Relaxed structures from a DFT study of Al(dmap)Cl2 adsorbed on Al/Ni-terminated NiAl(110)

They can include metastable forms and reference structures, such as a clean host or a free molecule. Learned potentials proposed many of the starting structures, and made any amorphous part.

A slab (Al57C5Cl2H12NNi56O), relaxed in rev-vdW-DF2 with the first 56 atoms held:
134
Lattice="14.112 0 0 -4.704 11.6418 0 0 0 25" pbc="T T F"
Ni 0 0 6
Ni 7.056 0 6
Al 4.704 0.832 6
Al 11.76 0.832 6
Ni 2.352 1.663 6
Ni 9.408 1.663 6
Al 0 2.495 6
Al 7.056 2.495 6
Ni 4.704 3.326 6
Ni 11.76 3.326 6
Al 2.352 4.158 6
Al 9.408 4.158 6
Ni 0 4.989 6
Ni 7.056 4.989 6
Al -2.352 5.821 6
Al 4.704 5.821 6
Ni 2.352 6.652 6
Ni 9.408 6.652 6
Al 0 7.484 6
Al 7.056 7.484 6
Ni -2.352 8.316 6
Ni 4.704 8.316 6
Al 2.352 9.147 6
Al 9.408 9.147 6
Ni 0 9.979 6
Ni 7.056 9.979 6
Al -2.352 10.81 6
Al 4.704 10.81 6
Ni 3.528 0 8.037
Ni 10.584 0 8.037
Al 1.176 0.832 8.037
Al 8.232 0.832 8.037
Ni 5.88 1.663 8.037
Ni 12.936 1.663 8.037
Al 3.528 2.495 8.037
Al 10.584 2.495 8.037
Ni 1.176 3.326 8.037
Ni 8.232 3.326 8.037
Al -1.176 4.158 8.037
Al 5.88 4.158 8.037
Ni 3.528 4.989 8.037
Ni 10.584 4.989 8.037
Al 1.176 5.821 8.037
Al 8.232 5.821 8.037
Ni -1.176 6.652 8.037
Ni 5.88 6.652 8.037
Al 3.528 7.484 8.037
Al 10.584 7.484 8.037
Ni 1.176 8.316 8.037
Ni 8.232 8.316 8.037
Al -1.176 9.147 8.037
Al 5.88 9.147 8.037
Ni -3.528 9.979 8.037
Ni 3.528 9.979 8.037
Al 1.176 10.81 8.037
Al 8.232 10.81 8.037
Ni 14.104 0 10.044
Ni 2.341 1.656 10.029
Ni 9.414 1.667 10.043
Ni 11.764 3.327 10.043
Ni -0.001 4.988 10.048
Ni 2.341 6.647 10.026
Ni 9.408 6.656 10.037
Ni -2.355 8.311 10.037
Ni 4.712 8.321 10.024
Ni 7.057 9.983 10.045
Al 4.695 0.829 10.066
Al 11.762 0.835 10.07
Al -0.003 2.495 10.074
Al 7.071 2.496 10.057
Ni 4.738 3.329 10.083
Al 2.353 4.15 10.059
Al 9.42 4.169 10.055
Ni 7.048 4.983 10.082
Al -2.351 5.82 10.072
Al 4.701 5.825 10.072
Al -0.009 7.484 10.063
Al 7.062 7.487 10.065
Al 2.351 9.141 10.071
Al 9.406 9.148 10.073
Ni 0.01 9.994 10.089
Al -2.367 10.797 10.051
Al 4.704 10.816 10.059
Ni 2.328 11.634 10.084
Ni 10.578 0.001 11.987
Ni 5.893 1.682 11.985
Ni 12.931 1.664 11.998
Ni 1.184 3.33 11.995
Ni 8.261 3.357 11.958
Ni 3.514 4.985 11.969
Ni 10.586 4.989 11.995
Ni -1.176 6.644 11.997
Ni 5.887 6.66 11.976
Ni 1.166 8.307 11.979
Ni 8.228 8.325 11.997
Ni -3.537 9.982 12
Ni 3.541 9.982 11.962
Ni -1.233 11.619 11.953
Al 3.528 2.478 12.143
Al 1.159 0.837 12.186
Al 8.24 0.845 12.194
Al 10.593 2.499 12.202
Al -1.174 4.155 12.2
Al 1.178 5.822 12.194
Al 8.247 5.841 12.19
Al 3.528 7.485 12.178
Al 10.582 7.485 12.197
Al -1.198 9.129 12.173
Al 5.874 9.147 12.197
Al 8.225 10.814 12.201
Al 5.87 4.165 12.362
Al 1.171 10.792 12.378
O 1.11 11.191 14.214
Al 6.103 1.433 14.368
Cl 5.861 3.934 14.708
H 1.325 8.506 14.789
H 3.237 0.553 14.851
H -0.482 10.166 15.042
Cl 8.086 1.363 15.332
C 0.553 10.455 15.318
H 3.209 2.26 15.37
C 1.363 9.21 15.633
C 3.45 1.235 15.686
H 2.414 9.477 15.819
N 4.888 1.165 16.056
H 0.953 8.704 16.521
C 0.54 11.425 16.496
H 2.822 0.963 16.552
H 4.796 3.092 16.934
H 1.549 11.48 16.93
C 5.14 2.087 17.195
H -0.168 11.089 17.274
H 6.216 2.116 17.405
H 4.593 1.73 18.083

A slab (Al57C5Cl2H12NNi56O), relaxed in rev-vdW-DF2 with the first 56 atoms held:
134
Lattice="14.112 0 0 -4.704 11.6418 0 0 0 25" pbc="T T F"
Ni 0 0 6
Ni 7.056 0 6
Al 4.704 0.832 6
Al 11.76 0.832 6
Ni 2.352 1.663 6
Ni 9.408 1.663 6
Al 0 2.495 6
Al 7.056 2.495 6
Ni 4.704 3.326 6
Ni 11.76 3.326 6
Al 2.352 4.158 6
Al 9.408 4.158 6
Ni 0 4.989 6
Ni 7.056 4.989 6
Al -2.352 5.821 6
Al 4.704 5.821 6
Ni 2.352 6.652 6
Ni 9.408 6.652 6
Al 0 7.484 6
Al 7.056 7.484 6
Ni -2.352 8.316 6
Ni 4.704 8.316 6
Al 2.352 9.147 6
Al 9.408 9.147 6
Ni 0 9.979 6
Ni 7.056 9.979 6
Al -2.352 10.81 6
Al 4.704 10.81 6
Ni 3.528 0 8.037
Ni 10.584 0 8.037
Al 1.176 0.832 8.037
Al 8.232 0.832 8.037
Ni 5.88 1.663 8.037
Ni 12.936 1.663 8.037
Al 3.528 2.495 8.037
Al 10.584 2.495 8.037
Ni 1.176 3.326 8.037
Ni 8.232 3.326 8.037
Al -1.176 4.158 8.037
Al 5.88 4.158 8.037
Ni 3.528 4.989 8.037
Ni 10.584 4.989 8.037
Al 1.176 5.821 8.037
Al 8.232 5.821 8.037
Ni -1.176 6.652 8.037
Ni 5.88 6.652 8.037
Al 3.528 7.484 8.037
Al 10.584 7.484 8.037
Ni 1.176 8.316 8.037
Ni 8.232 8.316 8.037
Al -1.176 9.147 8.037
Al 5.88 9.147 8.037
Ni -3.528 9.979 8.037
Ni 3.528 9.979 8.037
Al 1.176 10.81 8.037
Al 8.232 10.81 8.037
Ni 7.058 0.002 10.048
Ni 9.402 1.662 10.042
Ni 4.717 3.332 10.026
Ni 11.755 3.322 10.043
Ni 7.061 4.989 10.044
Ni 9.406 6.647 10.045
Ni -2.36 8.31 10.026
Ni 4.707 8.32 10.034
Ni 0.007 9.989 10.027
Ni 7.054 9.974 10.033
Ni 0.015 0.012 10.091
Al 4.704 0.84 10.058
Al 11.751 0.821 10.057
Ni 2.318 1.654 10.075
Al -0.01 2.494 10.056
Al 7.058 2.495 10.075
Al 2.361 4.159 10.067
Al 9.405 4.154 10.071
Ni 0.025 4.993 10.086
Al 4.715 5.831 10.056
Al 11.759 5.815 10.059
Ni 2.343 6.642 10.093
Al -0.001 7.49 10.072
Al 7.057 7.483 10.072
Al 2.36 9.149 10.062
Al 9.401 9.145 10.063
Al -2.349 10.804 10.072
Al 4.703 10.811 10.071
Ni 10.579 0.002 11.994
Ni 12.91 1.648 11.958
Ni 5.871 1.661 11.996
Ni 1.148 3.328 11.994
Ni 8.232 3.326 11.999
Ni 3.568 5.016 11.963
Ni 10.585 4.989 11.987
Ni -1.187 6.649 11.967
Ni 5.885 6.651 11.997
Ni 1.187 8.325 11.973
Ni 8.235 8.307 11.996
Ni -3.533 9.963 11.976
Ni 3.527 9.987 11.994
Ni -1.157 11.64 11.97
Al 3.521 2.511 12.12
Al 8.229 0.835 12.201
Al 10.571 2.492 12.2
Al -1.191 4.154 12.186
Al 5.888 4.156 12.193
Al 8.234 5.817 12.201
Al 3.55 7.507 12.183
Al 10.588 7.48 12.194
Al -1.174 9.147 12.185
Al 5.882 9.148 12.196
Al 1.175 10.808 12.197
Al 8.212 10.791 12.171
Al 1.197 0.801 12.38
Al 1.173 5.823 12.362
O 1.069 1.152 14.233
Al 0.831 3.029 14.354
Cl 1.288 5.656 14.666
H -3.735 10.116 14.808
H 3.752 2.15 14.902
H 2.733 0.186 14.995
C 1.704 0.441 15.319
H 3.723 3.891 15.301
Cl -1.098 3.218 15.382
C 3.506 2.884 15.682
C -3.753 10.811 15.661
H 9.311 11.04 15.905
N 2.067 2.798 16.042
C 1.723 1.415 16.49
H -3.284 10.308 16.521
H 4.13 2.679 16.569
H 0.716 1.467 16.933
H 2.15 4.73 16.91
C 1.808 3.726 17.176
H 2.437 1.087 17.266
H 0.732 3.754 17.383
H 2.356 3.375 18.065

A slab (Al57C5Cl2H12NNi56O), relaxed in rev-vdW-DF2 with the first 56 atoms held:
134
Lattice="14.112 0 0 -4.704 11.6418 0 0 0 25" pbc="T T F"
Ni 0 0 6
Ni 7.056 0 6
Al 4.704 0.832 6
Al 11.76 0.832 6
Ni 2.352 1.663 6
Ni 9.408 1.663 6
Al 0 2.495 6
Al 7.056 2.495 6
Ni 4.704 3.326 6
Ni 11.76 3.326 6
Al 2.352 4.158 6
Al 9.408 4.158 6
Ni 0 4.989 6
Ni 7.056 4.989 6
Al -2.352 5.821 6
Al 4.704 5.821 6
Ni 2.352 6.652 6
Ni 9.408 6.652 6
Al 0 7.484 6
Al 7.056 7.484 6
Ni -2.352 8.316 6
Ni 4.704 8.316 6
Al 2.352 9.147 6
Al 9.408 9.147 6
Ni 0 9.979 6
Ni 7.056 9.979 6
Al -2.352 10.81 6
Al 4.704 10.81 6
Ni 3.528 0 8.037
Ni 10.584 0 8.037
Al 1.176 0.832 8.037
Al 8.232 0.832 8.037
Ni 5.88 1.663 8.037
Ni 12.936 1.663 8.037
Al 3.528 2.495 8.037
Al 10.584 2.495 8.037
Ni 1.176 3.326 8.037
Ni 8.232 3.326 8.037
Al -1.176 4.158 8.037
Al 5.88 4.158 8.037
Ni 3.528 4.989 8.037
Ni 10.584 4.989 8.037
Al 1.176 5.821 8.037
Al 8.232 5.821 8.037
Ni -1.176 6.652 8.037
Ni 5.88 6.652 8.037
Al 3.528 7.484 8.037
Al 10.584 7.484 8.037
Ni 1.176 8.316 8.037
Ni 8.232 8.316 8.037
Al -1.176 9.147 8.037
Al 5.88 9.147 8.037
Ni -3.528 9.979 8.037
Ni 3.528 9.979 8.037
Al 1.176 10.81 8.037
Al 8.232 10.81 8.037
Ni 9.406 1.662 10.036
Ni 4.709 3.33 10.04
Ni 11.762 3.332 10.036
Ni -0.001 4.984 10.036
Ni 7.055 4.987 10.045
Ni 9.398 6.643 10.033
Ni 2.354 6.651 10.037
Ni 4.697 8.313 10.033
Ni 2.356 11.64 10.037
Al 4.72 0.84 10.051
Al 11.759 0.836 10.068
Ni 2.355 1.665 10.05
Al 0.005 2.489 10.061
Al 7.059 2.495 10.073
Al 2.356 4.16 10.07
Al 9.408 4.154 10.076
Al 4.704 5.82 10.074
Al 11.755 5.824 10.062
Al 0.001 7.48 10.072
Al 7.042 7.477 10.055
Ni -2.342 8.34 10.072
Al 2.352 9.148 10.062
Al 9.396 9.134 10.056
Ni -0.008 9.972 10.079
Ni 7.077 9.988 10.091
Al -2.345 10.824 10.056
Al 4.704 10.806 10.061
Ni 9.396 11.62 10.094
Ni 3.569 0.019 11.95
Ni 10.581 0.002 11.975
Ni 5.88 1.664 11.993
Ni 12.943 1.669 11.97
Ni 1.177 3.322 11.984
Ni 8.234 3.321 12
Ni 3.527 4.994 11.998
Ni 10.59 4.993 11.996
Ni -1.183 6.643 11.975
Ni 5.881 6.644 12.001
Ni 1.18 8.318 11.977
Ni 8.195 8.284 11.964
Ni -3.514 9.966 11.961
Ni 3.526 9.977 11.985
Al 10.572 7.488 12.148
Al 1.194 0.831 12.234
Al 8.234 0.831 12.192
Al 3.538 2.506 12.192
Al 10.591 2.492 12.19
Al -1.173 4.155 12.199
Al 5.88 4.155 12.199
Al 1.172 5.822 12.192
Al 8.233 5.811 12.193
Al 3.525 7.483 12.197
Al 5.854 9.133 12.151
Al 1.2 10.818 12.187
Al -1.177 9.137 12.357
Al 8.201 10.824 12.416
O 8.588 10.582 14.239
Al -3.657 10.174 14.309
Cl -1.326 9.333 14.729
H 9.759 7.191 15.024
H 5.968 9.865 14.997
H 6.168 11.633 14.955
Cl 1.57 0.557 15.112
H 7.924 8.435 15.491
C 7.958 10.565 15.535
C 6.452 10.719 15.496
H -2.829 7.481 15.912
C 10.196 7.615 15.938
N 9.873 9.066 16.017
C 8.384 9.221 16.111
H 8.396 11.399 16.115
H 6.062 10.786 16.523
H 9.776 7.094 16.815
H -2.512 9.578 17.138
H 8.062 9.086 17.157
C -3.602 9.629 17.24
H -3.893 10.678 17.365
H 10.194 9.044 18.119

A slab (Al57C5Cl2H12NNi56O), relaxed in rev-vdW-DF2 with the first 56 atoms held:
134
Lattice="14.112 0 0 -4.704 11.6418 0 0 0 25" pbc="T T F"
Ni 0 0 6
Ni 7.056 0 6
Al 4.704 0.832 6
Al 11.76 0.832 6
Ni 2.352 1.663 6
Ni 9.408 1.663 6
Al 0 2.495 6
Al 7.056 2.495 6
Ni 4.704 3.326 6
Ni 11.76 3.326 6
Al 2.352 4.158 6
Al 9.408 4.158 6
Ni 0 4.989 6
Ni 7.056 4.989 6
Al -2.352 5.821 6
Al 4.704 5.821 6
Ni 2.352 6.652 6
Ni 9.408 6.652 6
Al 0 7.484 6
Al 7.056 7.484 6
Ni -2.352 8.316 6
Ni 4.704 8.316 6
Al 2.352 9.147 6
Al 9.408 9.147 6
Ni 0 9.979 6
Ni 7.056 9.979 6
Al -2.352 10.81 6
Al 4.704 10.81 6
Ni 3.528 0 8.037
Ni 10.584 0 8.037
Al 1.176 0.832 8.037
Al 8.232 0.832 8.037
Ni 5.88 1.663 8.037
Ni 12.936 1.663 8.037
Al 3.528 2.495 8.037
Al 10.584 2.495 8.037
Ni 1.176 3.326 8.037
Ni 8.232 3.326 8.037
Al -1.176 4.158 8.037
Al 5.88 4.158 8.037
Ni 3.528 4.989 8.037
Ni 10.584 4.989 8.037
Al 1.176 5.821 8.037
Al 8.232 5.821 8.037
Ni -1.176 6.652 8.037
Ni 5.88 6.652 8.037
Al 3.528 7.484 8.037
Al 10.584 7.484 8.037
Ni 1.176 8.316 8.037
Ni 8.232 8.316 8.037
Al -1.176 9.147 8.037
Al 5.88 9.147 8.037
Ni -3.528 9.979 8.037
Ni 3.528 9.979 8.037
Al 1.176 10.81 8.037
Al 8.232 10.81 8.037
Ni 7.055 0.002 10.045
Al 11.746 0.827 10.047
Ni 2.366 1.668 10.029
Ni 9.4 1.67 10.037
Ni 4.706 3.326 10.043
Al 2.365 4.171 10.048
Ni 7.055 4.983 10.04
Al -2.347 5.827 10.046
Ni 2.352 6.665 10.037
Ni 4.7 8.319 10.044
Ni 0.006 9.975 10.035
Ni 7.039 9.974 10.029
Al -2.34 10.815 10.049
Ni -4.702 11.64 10.018
Al 4.708 0.829 10.075
Al 0.006 2.488 10.079
Al 7.052 2.493 10.068
Ni 11.772 3.339 10.079
Al 9.413 4.166 10.09
Ni -0.013 4.978 10.077
Al 4.705 5.823 10.074
Ni 9.43 6.664 10.091
Al -0.011 7.479 10.09
Al 7.048 7.472 10.05
Ni -2.373 8.297 10.09
Al 2.351 9.151 10.073
Al 9.4 9.152 10.078
Al 4.696 10.815 10.076
Ni 3.517 0.002 11.993
Ni 10.584 0.012 11.991
Ni 12.896 1.623 11.955
Ni 5.88 1.663 11.999
Ni 1.234 3.349 11.954
Ni 8.209 3.317 11.989
Ni 3.528 4.989 11.992
Ni 10.672 5.046 12.01
Ni -1.246 6.601 12.033
Ni 5.882 6.66 11.994
Ni 1.183 8.325 12.003
Ni 8.175 8.312 11.961
Ni -3.508 10.03 11.96
Ni 3.522 9.984 12.002
Al -1.163 9.148 12.148
Al 8.23 0.832 12.204
Al 1.167 0.857 12.171
Al 3.541 2.492 12.201
Al 10.56 2.509 12.18
Al 5.876 4.164 12.202
Al 1.182 5.844 12.154
Al 8.232 5.808 12.178
Al 3.528 7.484 12.2
Al 5.863 9.159 12.2
Al 1.169 10.815 12.199
Al 8.228 10.801 12.161
Al -1.132 4.11 12.3
Al 10.518 7.583 12.412
O 10.616 7.321 14.262
Al 11.579 5.702 14.37
Cl -0.913 3.893 14.666
H -3.666 10.051 14.731
H 0.169 7.375 14.765
H 8.862 9.294 15.044
H -1.569 8.758 15.272
C 9.892 9.39 15.416
Cl 10.043 4.597 15.493
C 10.548 8.031 15.518
C -0.024 6.912 15.743
H 0.46 5.928 15.774
N -1.49 6.752 15.938
C -2.116 8.111 15.977
H 9.961 7.387 16.199
H 9.86 9.86 16.412
H 0.389 7.551 16.541
H -2.02 8.538 16.99
H -1.332 5.037 17.175
C -1.71 6.064 17.24
H 11.332 6.024 17.469
H -1.171 6.607 18.035
